Relaxed structures from a DFT study of InMe3 adsorbed on Ru(0001), with a quarter layer of O in hcp hollows (2×2)

They can include metastable forms and reference structures, such as a clean host or a free molecule. Learned potentials proposed many of the starting structures, and made any amorphous part.

A slab (C3H9InO4Ru64), relaxed in r2SCAN+rVV10 with the first 32 atoms held:
81
Lattice="10.788 0 0 -5.394 9.3427 0 0 0 28" pbc="T T F"
Ru 0 1.557 5
Ru 2.697 1.557 5
Ru 5.394 1.557 5
Ru 8.091 1.557 5
Ru -1.349 3.893 5
Ru 1.349 3.893 5
Ru 4.045 3.893 5
Ru 6.743 3.893 5
Ru -2.697 6.229 5
Ru 0 6.229 5
Ru 2.697 6.229 5
Ru 5.394 6.229 5
Ru -4.045 8.564 5
Ru -1.349 8.564 5
Ru 1.349 8.564 5
Ru 4.045 8.564 5
Ru 1.349 0.779 7.126
Ru 4.045 0.779 7.126
Ru 6.743 0.779 7.126
Ru 9.44 0.779 7.126
Ru 0 3.114 7.126
Ru 2.697 3.114 7.126
Ru 5.394 3.114 7.126
Ru 8.091 3.114 7.126
Ru -1.349 5.45 7.126
Ru 1.349 5.45 7.126
Ru 4.045 5.45 7.126
Ru 6.743 5.45 7.126
Ru -2.697 7.786 7.126
Ru 0 7.786 7.126
Ru 2.697 7.786 7.126
Ru 5.394 7.786 7.126
Ru 0.004 1.555 9.208
Ru 5.405 1.555 9.207
Ru -2.69 6.221 9.207
Ru 2.703 6.225 9.217
Ru 2.702 1.531 9.275
Ru 8.096 1.526 9.271
Ru -1.319 3.905 9.271
Ru 1.325 3.91 9.277
Ru 4.071 3.904 9.28
Ru 6.715 3.909 9.268
Ru 0.008 6.2 9.28
Ru 5.397 6.2 9.279
Ru -4.02 8.572 9.275
Ru -1.371 8.578 9.271
Ru 1.378 8.572 9.279
Ru 4.02 8.576 9.277
Ru 1.421 0.734 11.343
Ru 3.979 0.742 11.341
Ru 2.696 3.111 11.294
Ru 8.09 3.115 11.263
Ru -0.005 7.789 11.294
Ru 5.397 7.788 11.293
Ru -2.695 7.862 11.341
Ru 6.834 0.734 11.357
Ru 9.36 0.739 11.357
Ru -0.006 3.206 11.357
Ru 5.4 3.204 11.356
Ru -1.266 5.396 11.358
Ru 1.273 5.408 11.365
Ru 4.129 5.401 11.366
Ru 6.667 5.399 11.356
Ru 2.699 7.873 11.365
O -0.008 1.566 12.484
O 5.419 1.56 12.482
O -2.695 6.207 12.483
O 2.703 6.225 12.495
H 2.284 2.734 13.519
H 5.93 7.63 13.546
H -0.115 8.327 13.517
In 2.707 0.002 13.979
C 2.818 2.19 14.327
C -0.85 8.155 14.332
H 3.859 2.509 14.355
H -1.098 7.096 14.379
C -4.633 8.355 14.355
H 5.363 9.102 14.403
H 2.31 2.479 15.25
H -0.338 8.463 15.247
H 6.174 7.766 15.275

A slab (C3H9InO4Ru64), relaxed in r2SCAN+rVV10 with the first 32 atoms held:
81
Lattice="10.788 0 0 -5.394 9.3427 0 0 0 28" pbc="T T F"
Ru 0 1.557 5
Ru 2.697 1.557 5
Ru 5.394 1.557 5
Ru 8.091 1.557 5
Ru -1.349 3.893 5
Ru 1.349 3.893 5
Ru 4.045 3.893 5
Ru 6.743 3.893 5
Ru -2.697 6.229 5
Ru 0 6.229 5
Ru 2.697 6.229 5
Ru 5.394 6.229 5
Ru -4.045 8.564 5
Ru -1.349 8.564 5
Ru 1.349 8.564 5
Ru 4.045 8.564 5
Ru 1.349 0.779 7.126
Ru 4.045 0.779 7.126
Ru 6.743 0.779 7.126
Ru 9.44 0.779 7.126
Ru 0 3.114 7.126
Ru 2.697 3.114 7.126
Ru 5.394 3.114 7.126
Ru 8.091 3.114 7.126
Ru -1.349 5.45 7.126
Ru 1.349 5.45 7.126
Ru 4.045 5.45 7.126
Ru 6.743 5.45 7.126
Ru -2.697 7.786 7.126
Ru 0 7.786 7.126
Ru 2.697 7.786 7.126
Ru 5.394 7.786 7.126
Ru 0.007 1.552 9.215
Ru 5.401 1.552 9.215
Ru -2.69 6.227 9.213
Ru 2.703 6.227 9.216
Ru 2.7 1.532 9.277
Ru 8.096 1.526 9.274
Ru -1.323 3.904 9.272
Ru 1.327 3.902 9.264
Ru 4.071 3.899 9.269
Ru 6.72 3.908 9.269
Ru 0.001 6.201 9.267
Ru 5.404 6.203 9.264
Ru -4.019 8.576 9.277
Ru -1.371 8.579 9.274
Ru 1.377 8.574 9.271
Ru 4.02 8.579 9.267
Ru 2.698 3.117 11.308
Ru 8.09 3.114 11.268
Ru -0.013 3.203 11.349
Ru 1.267 5.416 11.338
Ru 4.142 5.419 11.337
Ru 0.005 7.784 11.269
Ru 5.389 7.783 11.267
Ru 1.429 0.722 11.365
Ru 3.974 0.728 11.361
Ru 6.828 0.727 11.366
Ru 9.36 0.731 11.364
Ru 5.41 3.204 11.353
Ru -1.262 5.401 11.362
Ru 6.666 5.408 11.361
Ru -2.696 7.874 11.364
Ru 2.697 7.871 11.368
O -0.003 1.557 12.486
O 5.407 1.56 12.489
O -2.689 6.219 12.489
O 2.705 6.204 12.556
H 3.364 3.752 13.084
H 1.583 3.266 13.579
C 2.634 3.37 13.84
H 3.042 2.497 14.342
H -0.065 5.514 14.73
H 0.568 7.172 14.726
In 2.664 5.461 14.77
H 5.392 5.46 14.794
H 4.797 7.131 14.844
C 0.67 6.183 15.179
C 4.661 6.127 15.253
H 0.469 6.27 16.247
H 4.838 6.163 16.328

A slab (C3H9InO4Ru64), relaxed in r2SCAN+rVV10 with the first 32 atoms held:
81
Lattice="10.788 0 0 -5.394 9.3427 0 0 0 28" pbc="T T F"
Ru 0 1.557 5
Ru 2.697 1.557 5
Ru 5.394 1.557 5
Ru 8.091 1.557 5
Ru -1.349 3.893 5
Ru 1.349 3.893 5
Ru 4.045 3.893 5
Ru 6.743 3.893 5
Ru -2.697 6.229 5
Ru 0 6.229 5
Ru 2.697 6.229 5
Ru 5.394 6.229 5
Ru -4.045 8.564 5
Ru -1.349 8.564 5
Ru 1.349 8.564 5
Ru 4.045 8.564 5
Ru 1.349 0.779 7.126
Ru 4.045 0.779 7.126
Ru 6.743 0.779 7.126
Ru 9.44 0.779 7.126
Ru 0 3.114 7.126
Ru 2.697 3.114 7.126
Ru 5.394 3.114 7.126
Ru 8.091 3.114 7.126
Ru -1.349 5.45 7.126
Ru 1.349 5.45 7.126
Ru 4.045 5.45 7.126
Ru 6.743 5.45 7.126
Ru -2.697 7.786 7.126
Ru 0 7.786 7.126
Ru 2.697 7.786 7.126
Ru 5.394 7.786 7.126
Ru 0.004 1.555 9.208
Ru 5.404 1.555 9.208
Ru -2.69 6.22 9.207
Ru 2.704 6.226 9.217
Ru 2.703 1.531 9.275
Ru 8.096 1.525 9.273
Ru -1.319 3.903 9.27
Ru 1.326 3.909 9.274
Ru 4.073 3.905 9.277
Ru 6.716 3.908 9.267
Ru 0.008 6.2 9.278
Ru 5.397 6.201 9.279
Ru -4.02 8.574 9.275
Ru -1.371 8.578 9.272
Ru 1.377 8.572 9.282
Ru 4.019 8.576 9.279
Ru 1.428 0.742 11.347
Ru 3.977 0.743 11.346
Ru 2.697 3.115 11.283
Ru 8.091 3.115 11.263
Ru -0.006 7.788 11.297
Ru 5.4 7.789 11.298
Ru -2.698 7.86 11.338
Ru 6.83 0.735 11.359
Ru 9.358 0.739 11.358
Ru -0.003 3.202 11.358
Ru 5.398 3.204 11.358
Ru -1.263 5.391 11.354
Ru 1.275 5.403 11.364
Ru 4.129 5.4 11.365
Ru 6.668 5.397 11.354
Ru 2.696 7.872 11.366
O -0.01 1.559 12.487
O 5.412 1.564 12.487
O -2.685 6.198 12.477
O 2.703 6.224 12.495
H -0.545 7.542 13.444
H 5.496 8.256 13.472
H 3.205 2.635 13.817
In -2.711 9.26 13.988
H 6.465 6.998 14.313
C -4.556 8.061 14.285
C -0.741 8.268 14.264
H 0.043 9.025 14.285
C 2.589 2.054 14.518
H 1.555 2.394 14.476
H -0.703 7.666 15.176
H 5.71 8.354 15.2
H 2.994 2.224 15.519

A slab (C3H9InO4Ru64), relaxed in r2SCAN+rVV10 with the first 32 atoms held:
81
Lattice="10.788 0 0 -5.394 9.3427 0 0 0 28" pbc="T T F"
Ru 0 1.557 5
Ru 2.697 1.557 5
Ru 5.394 1.557 5
Ru 8.091 1.557 5
Ru -1.349 3.893 5
Ru 1.349 3.893 5
Ru 4.045 3.893 5
Ru 6.743 3.893 5
Ru -2.697 6.229 5
Ru 0 6.229 5
Ru 2.697 6.229 5
Ru 5.394 6.229 5
Ru -4.045 8.564 5
Ru -1.349 8.564 5
Ru 1.349 8.564 5
Ru 4.045 8.564 5
Ru 1.349 0.779 7.126
Ru 4.045 0.779 7.126
Ru 6.743 0.779 7.126
Ru 9.44 0.779 7.126
Ru 0 3.114 7.126
Ru 2.697 3.114 7.126
Ru 5.394 3.114 7.126
Ru 8.091 3.114 7.126
Ru -1.349 5.45 7.126
Ru 1.349 5.45 7.126
Ru 4.045 5.45 7.126
Ru 6.743 5.45 7.126
Ru -2.697 7.786 7.126
Ru 0 7.786 7.126
Ru 2.697 7.786 7.126
Ru 5.394 7.786 7.126
Ru 0.006 1.554 9.213
Ru 5.401 1.555 9.213
Ru -2.692 6.224 9.213
Ru 2.705 6.224 9.216
Ru 2.705 1.532 9.268
Ru 8.094 1.527 9.265
Ru -1.321 3.906 9.265
Ru 1.328 3.908 9.273
Ru 4.071 3.904 9.286
Ru 6.716 3.909 9.274
Ru 0.006 6.198 9.272
Ru 5.397 6.202 9.286
Ru -4.019 8.57 9.267
Ru -1.371 8.578 9.267
Ru 1.378 8.575 9.272
Ru 4.022 8.574 9.273
Ru 1.437 0.728 11.325
Ru 3.975 0.724 11.349
Ru 9.347 0.74 11.344
Ru 2.692 3.104 11.304
Ru 8.094 3.113 11.263
Ru -0.013 3.215 11.344
Ru 0.001 7.785 11.265
Ru 5.401 7.796 11.304
Ru -2.685 7.874 11.349
Ru 6.827 0.73 11.361
Ru 5.401 3.203 11.364
Ru -1.264 5.402 11.361
Ru 1.27 5.412 11.362
Ru 4.129 5.402 11.37
Ru 6.67 5.4 11.364
Ru 2.691 7.873 11.362
O 5.4 1.546 12.487
O -0.01 1.564 12.512
O -2.685 6.23 12.488
O 2.698 6.228 12.493
H 2.075 3.006 13.362
H 5.183 8.388 13.367
H 3.331 1.816 13.954
H -3.947 7.902 13.961
C 2.456 2.404 14.226
C 5.893 8.363 14.233
In 0.657 1.187 14.672
H 2.729 3.131 14.993
H 5.403 7.762 15.001
H 8.875 1.679 15.453
H -1.002 3.205 15.454
C -0.969 2.15 15.731
H -0.849 2.076 16.812

A slab (C3H9InO4Ru64), relaxed in r2SCAN+rVV10 with the first 32 atoms held:
81
Lattice="10.788 0 0 -5.394 9.3427 0 0 0 28" pbc="T T F"
Ru 0 1.557 5
Ru 2.697 1.557 5
Ru 5.394 1.557 5
Ru 8.091 1.557 5
Ru -1.349 3.893 5
Ru 1.349 3.893 5
Ru 4.045 3.893 5
Ru 6.743 3.893 5
Ru -2.697 6.229 5
Ru 0 6.229 5
Ru 2.697 6.229 5
Ru 5.394 6.229 5
Ru -4.045 8.564 5
Ru -1.349 8.564 5
Ru 1.349 8.564 5
Ru 4.045 8.564 5
Ru 1.349 0.779 7.126
Ru 4.045 0.779 7.126
Ru 6.743 0.779 7.126
Ru 9.44 0.779 7.126
Ru 0 3.114 7.126
Ru 2.697 3.114 7.126
Ru 5.394 3.114 7.126
Ru 8.091 3.114 7.126
Ru -1.349 5.45 7.126
Ru 1.349 5.45 7.126
Ru 4.045 5.45 7.126
Ru 6.743 5.45 7.126
Ru -2.697 7.786 7.126
Ru 0 7.786 7.126
Ru 2.697 7.786 7.126
Ru 5.394 7.786 7.126
Ru 0.006 1.548 9.204
Ru 5.397 1.556 9.215
Ru -2.694 6.227 9.208
Ru 2.708 6.228 9.204
Ru 2.699 1.532 9.271
Ru 8.095 1.544 9.273
Ru -1.332 3.901 9.251
Ru 1.333 3.902 9.262
Ru 4.069 3.904 9.271
Ru 6.733 3.898 9.27
Ru 0.002 6.21 9.251
Ru 5.394 6.206 9.276
Ru -4.026 8.576 9.276
Ru -1.358 8.57 9.27
Ru 1.362 8.568 9.273
Ru 4.031 8.573 9.274
Ru 0.007 3.142 11.346
Ru 2.694 3.116 11.279
Ru 8.089 3.113 11.332
Ru -1.298 5.421 11.349
Ru 1.328 5.43 11.346
Ru 0 7.788 11.332
Ru 5.396 7.785 11.277
Ru 1.433 0.732 11.364
Ru 3.955 0.738 11.353
Ru 6.827 0.73 11.353
Ru 9.368 0.73 11.352
Ru 5.384 3.213 11.352
Ru 4.128 5.401 11.364
Ru 6.668 5.412 11.354
Ru -2.701 7.87 11.355
Ru 2.704 7.873 11.352
O 0 1.492 12.525
O 5.383 1.564 12.467
O -2.729 6.247 12.516
O 2.753 6.262 12.524
C 7.976 3.055 13.469
C -0.006 7.916 13.468
In 0.064 4.634 13.612
H 7.071 2.548 13.811
H -0.015 8.953 13.81
H 8.839 2.51 13.866
H 7.96 4.077 13.864
H -0.901 7.422 13.863
H 0.896 7.437 13.866
C 0.008 4.664 15.745
H -0.016 3.64 16.114
H -0.891 5.193 16.057
H 0.892 5.178 16.118

The free adsorbate (C3H9In), relaxed in r2SCAN+rVV10:
13
C3H9In
In -0.001 0.002 -0.015
C 0.118 2.168 -0.041
H -0.224 2.564 0.917
H -0.535 2.575 -0.814
H 1.135 2.517 -0.215
C 1.815 -1.184 -0.001
H 2.531 -0.797 -0.728
H 1.618 -2.232 -0.219
H 2.282 -1.12 0.984
C -1.934 -0.982 0.025
H -2.039 -1.548 0.953
H -2.755 -0.271 -0.044
H -2.01 -1.692 -0.8

A slab (C3H9InO4Ru64), relaxed in rev-vdW-DF2 with the first 32 atoms held:
81
Lattice="10.8452 0 0 -5.4226 9.3922 0 0 0 28.1484" pbc="T T F"
Ru 0 1.565 5.027
Ru 2.711 1.565 5.027
Ru 5.423 1.565 5.027
Ru 8.134 1.565 5.027
Ru -1.356 3.914 5.027
Ru 1.356 3.914 5.027
Ru 4.066 3.914 5.027
Ru 6.779 3.914 5.027
Ru -2.711 6.262 5.027
Ru 0 6.262 5.027
Ru 2.711 6.262 5.027
Ru 5.423 6.262 5.027
Ru -4.066 8.609 5.027
Ru -1.356 8.609 5.027
Ru 1.356 8.609 5.027
Ru 4.066 8.609 5.027
Ru 1.356 0.783 7.164
Ru 4.066 0.783 7.164
Ru 6.779 0.783 7.164
Ru 9.49 0.783 7.164
Ru 0 3.131 7.164
Ru 2.711 3.131 7.164
Ru 5.423 3.131 7.164
Ru 8.134 3.131 7.164
Ru -1.356 5.479 7.164
Ru 1.356 5.479 7.164
Ru 4.066 5.479 7.164
Ru 6.779 5.479 7.164
Ru -2.711 7.827 7.164
Ru 0 7.827 7.164
Ru 2.711 7.827 7.164
Ru 5.423 7.827 7.164
Ru 2.716 1.54 9.323
Ru 8.138 1.536 9.318
Ru 0.003 1.564 9.26
Ru 5.432 1.564 9.259
Ru -1.328 3.925 9.318
Ru 1.333 3.929 9.322
Ru 4.091 3.925 9.324
Ru 6.753 3.928 9.314
Ru 0.006 6.235 9.324
Ru 5.425 6.235 9.325
Ru -2.705 6.254 9.259
Ru 2.717 6.258 9.268
Ru -4.043 8.618 9.323
Ru -1.378 8.623 9.319
Ru 1.382 8.618 9.325
Ru 4.042 8.621 9.322
Ru 8.133 3.132 11.325
Ru 5.423 7.828 11.35
Ru 1.427 0.74 11.408
Ru 4.001 0.748 11.406
Ru 6.866 0.739 11.417
Ru 9.411 0.745 11.417
Ru 2.71 3.129 11.351
Ru -0.007 3.219 11.417
Ru 5.428 3.218 11.416
Ru -1.275 5.426 11.417
Ru 1.281 5.438 11.424
Ru 4.149 5.431 11.424
Ru 6.704 5.43 11.416
Ru -0.004 7.829 11.351
Ru -2.71 7.901 11.406
Ru 2.711 7.912 11.424
O -0.011 1.575 12.553
O 5.449 1.571 12.552
O -2.708 6.237 12.552
O 2.718 6.258 12.561
H 2.411 2.764 13.621
H 5.889 7.751 13.626
H -0.157 8.274 13.607
In -2.706 9.39 14.06
C 2.851 2.185 14.469
C -0.876 8.182 14.458
C -4.667 8.415 14.475
H 3.901 2.474 14.598
H -1.149 7.128 14.589
H 5.406 9.182 14.615
H -0.345 8.562 15.344
H 2.26 2.449 15.358
H 6.25 7.767 15.361

A slab (C3H9InO4Ru64), relaxed in vdW-DF2 with the first 32 atoms held:
81
Lattice="11.1785 0 0 -5.5893 9.6809 0 0 0 29.0136" pbc="T T F"
Ru 0 1.613 5.181
Ru 2.795 1.613 5.181
Ru 5.589 1.613 5.181
Ru 8.384 1.613 5.181
Ru -1.398 4.034 5.181
Ru 1.398 4.034 5.181
Ru 4.191 4.034 5.181
Ru 6.987 4.034 5.181
Ru -2.795 6.455 5.181
Ru 0 6.455 5.181
Ru 2.795 6.455 5.181
Ru 5.589 6.455 5.181
Ru -4.191 8.874 5.181
Ru -1.398 8.874 5.181
Ru 1.398 8.874 5.181
Ru 4.191 8.874 5.181
Ru 1.398 0.807 7.384
Ru 4.191 0.807 7.384
Ru 6.987 0.807 7.384
Ru 9.782 0.807 7.384
Ru 0 3.227 7.384
Ru 2.795 3.227 7.384
Ru 5.589 3.227 7.384
Ru 8.384 3.227 7.384
Ru -1.398 5.647 7.384
Ru 1.398 5.647 7.384
Ru 4.191 5.647 7.384
Ru 6.987 5.647 7.384
Ru -2.795 8.068 7.384
Ru 0 8.068 7.384
Ru 2.795 8.068 7.384
Ru 5.589 8.068 7.384
Ru 0.004 1.612 9.54
Ru 5.597 1.612 9.54
Ru -2.789 6.449 9.54
Ru 2.8 6.451 9.544
Ru 2.799 1.581 9.612
Ru 8.388 1.579 9.608
Ru -1.365 4.048 9.609
Ru 4.222 4.047 9.612
Ru 1.368 4.052 9.608
Ru 6.956 4.052 9.604
Ru 0.005 6.421 9.612
Ru 5.593 6.421 9.612
Ru -4.162 8.887 9.612
Ru -1.426 8.892 9.607
Ru 1.429 8.887 9.612
Ru 4.162 8.89 9.607
Ru 2.792 3.229 11.678
Ru 8.382 3.229 11.667
Ru -0.001 8.069 11.676
Ru 5.587 8.068 11.676
Ru 1.49 0.751 11.774
Ru 4.106 0.759 11.772
Ru 7.086 0.753 11.777
Ru 9.691 0.759 11.775
Ru -0.004 3.331 11.775
Ru 5.591 3.33 11.775
Ru -1.302 5.59 11.777
Ru 1.307 5.598 11.779
Ru 4.29 5.591 11.78
Ru 6.898 5.595 11.776
Ru -2.794 8.166 11.773
Ru 2.794 8.171 11.779
O 0 1.618 12.898
O 5.605 1.613 12.898
O -2.79 6.443 12.899
O 2.801 6.45 12.899
H 2.358 2.769 14.432
H 6.253 7.916 14.528
H -0.176 8.758 14.517
In 2.795 0.031 14.952
H 4.043 2.556 15.011
H -1.219 7.379 14.998
H 5.576 9.507 15.007
C 3.003 2.273 15.165
C -0.959 8.418 15.201
C -4.83 8.767 15.209
H 2.677 2.571 16.164
H 6.256 8.4 16.234
H -0.59 8.516 16.224

A slab (C3H9InO4Ru64), relaxed in rev-vdW-DF2 with the first 32 atoms held:
81
Lattice="10.8452 0 0 -5.4226 9.3922 0 0 0 28.1484" pbc="T T F"
Ru 0 1.565 5.027
Ru 2.711 1.565 5.027
Ru 5.423 1.565 5.027
Ru 8.134 1.565 5.027
Ru -1.356 3.914 5.027
Ru 1.356 3.914 5.027
Ru 4.066 3.914 5.027
Ru 6.779 3.914 5.027
Ru -2.711 6.262 5.027
Ru 0 6.262 5.027
Ru 2.711 6.262 5.027
Ru 5.423 6.262 5.027
Ru -4.066 8.609 5.027
Ru -1.356 8.609 5.027
Ru 1.356 8.609 5.027
Ru 4.066 8.609 5.027
Ru 1.356 0.783 7.164
Ru 4.066 0.783 7.164
Ru 6.779 0.783 7.164
Ru 9.49 0.783 7.164
Ru 0 3.131 7.164
Ru 2.711 3.131 7.164
Ru 5.423 3.131 7.164
Ru 8.134 3.131 7.164
Ru -1.356 5.479 7.164
Ru 1.356 5.479 7.164
Ru 4.066 5.479 7.164
Ru 6.779 5.479 7.164
Ru -2.711 7.827 7.164
Ru 0 7.827 7.164
Ru 2.711 7.827 7.164
Ru 5.423 7.827 7.164
Ru 2.713 1.543 9.318
Ru 0.006 1.557 9.254
Ru 5.425 1.564 9.265
Ru 8.137 1.554 9.319
Ru -1.342 3.921 9.301
Ru 1.342 3.921 9.31
Ru 4.088 3.924 9.318
Ru 6.77 3.919 9.316
Ru 0 6.246 9.3
Ru 5.422 6.241 9.322
Ru -2.708 6.26 9.261
Ru 2.721 6.261 9.254
Ru -4.049 8.62 9.322
Ru -1.364 8.614 9.317
Ru 1.367 8.613 9.319
Ru 4.053 8.618 9.319
Ru 2.708 3.133 11.342
Ru 5.423 7.827 11.337
Ru 1.438 0.737 11.423
Ru 3.977 0.746 11.411
Ru 6.861 0.735 11.41
Ru 9.42 0.735 11.409
Ru 8.13 3.129 11.397
Ru 0.004 3.155 11.403
Ru 5.41 3.227 11.411
Ru -1.302 5.448 11.414
Ru 4.148 5.431 11.423
Ru 6.705 5.444 11.413
Ru 1.337 5.463 11.403
Ru -0.001 7.832 11.396
Ru -2.717 7.908 11.413
Ru 2.718 7.911 11.409
O 5.412 1.572 12.533
O -0.002 1.498 12.592
O -2.741 6.279 12.581
O 2.77 6.297 12.592
C 8.011 3.07 13.54
C -0.01 7.963 13.54
In 0.123 4.625 13.691
H 8.874 2.511 13.938
H 7.093 2.569 13.878
H 8.008 4.1 13.935
H -0.903 7.452 13.936
H 0.906 7.495 13.937
H -0.034 9.009 13.879
C 0.072 4.653 15.841
H 0.058 3.62 16.207
H -0.838 5.179 16.151
H 0.96 5.18 16.209

A slab (C3H9InO4Ru64), relaxed in vdW-DF2 with the first 32 atoms held:
81
Lattice="11.1785 0 0 -5.5893 9.6809 0 0 0 29.0136" pbc="T T F"
Ru 0 1.613 5.181
Ru 2.795 1.613 5.181
Ru 5.589 1.613 5.181
Ru 8.384 1.613 5.181
Ru -1.398 4.034 5.181
Ru 1.398 4.034 5.181
Ru 4.191 4.034 5.181
Ru 6.987 4.034 5.181
Ru -2.795 6.455 5.181
Ru 0 6.455 5.181
Ru 2.795 6.455 5.181
Ru 5.589 6.455 5.181
Ru -4.191 8.874 5.181
Ru -1.398 8.874 5.181
Ru 1.398 8.874 5.181
Ru 4.191 8.874 5.181
Ru 1.398 0.807 7.384
Ru 4.191 0.807 7.384
Ru 6.987 0.807 7.384
Ru 9.782 0.807 7.384
Ru 0 3.227 7.384
Ru 2.795 3.227 7.384
Ru 5.589 3.227 7.384
Ru 8.384 3.227 7.384
Ru -1.398 5.647 7.384
Ru 1.398 5.647 7.384
Ru 4.191 5.647 7.384
Ru 6.987 5.647 7.384
Ru -2.795 8.068 7.384
Ru 0 8.068 7.384
Ru 2.795 8.068 7.384
Ru 5.589 8.068 7.384
Ru 0.005 1.606 9.531
Ru 5.591 1.613 9.539
Ru -2.789 6.451 9.542
Ru 2.804 6.454 9.531
Ru 2.797 1.586 9.605
Ru 8.387 1.602 9.611
Ru -1.382 4.042 9.589
Ru 1.378 4.045 9.599
Ru 4.217 4.046 9.605
Ru 6.977 4.039 9.607
Ru 0.001 6.437 9.589
Ru 5.59 6.428 9.608
Ru -4.169 8.887 9.609
Ru -1.407 8.88 9.607
Ru 1.409 8.877 9.61
Ru 4.174 8.885 9.604
Ru 2.792 3.228 11.679
Ru 5.59 8.067 11.673
Ru 9.699 0.747 11.76
Ru 1.494 0.751 11.775
Ru 4.088 0.764 11.763
Ru 7.083 0.751 11.759
Ru 8.376 3.224 11.755
Ru 0.005 3.264 11.762
Ru 5.574 3.339 11.763
Ru -1.325 5.605 11.768
Ru 1.368 5.625 11.761
Ru 4.289 5.592 11.774
Ru 6.896 5.605 11.765
Ru -0.001 8.076 11.755
Ru -2.803 8.167 11.765
Ru 2.805 8.169 11.76
O -0.002 1.534 12.932
O 5.579 1.62 12.873
O -2.819 6.468 12.913
O 2.863 6.496 12.932
C 8.252 3.165 13.958
C -0.01 8.213 13.958
In 0.206 4.721 14.136
H 9.107 2.604 14.343
H 7.333 2.674 14.279
H 8.261 4.189 14.34
H -0.892 7.693 14.34
H 0.903 7.753 14.343
H -0.044 9.254 14.279
C 0.069 4.804 16.346
H -0.872 5.291 16.593
H 0.091 3.786 16.728
H 0.913 5.379 16.719
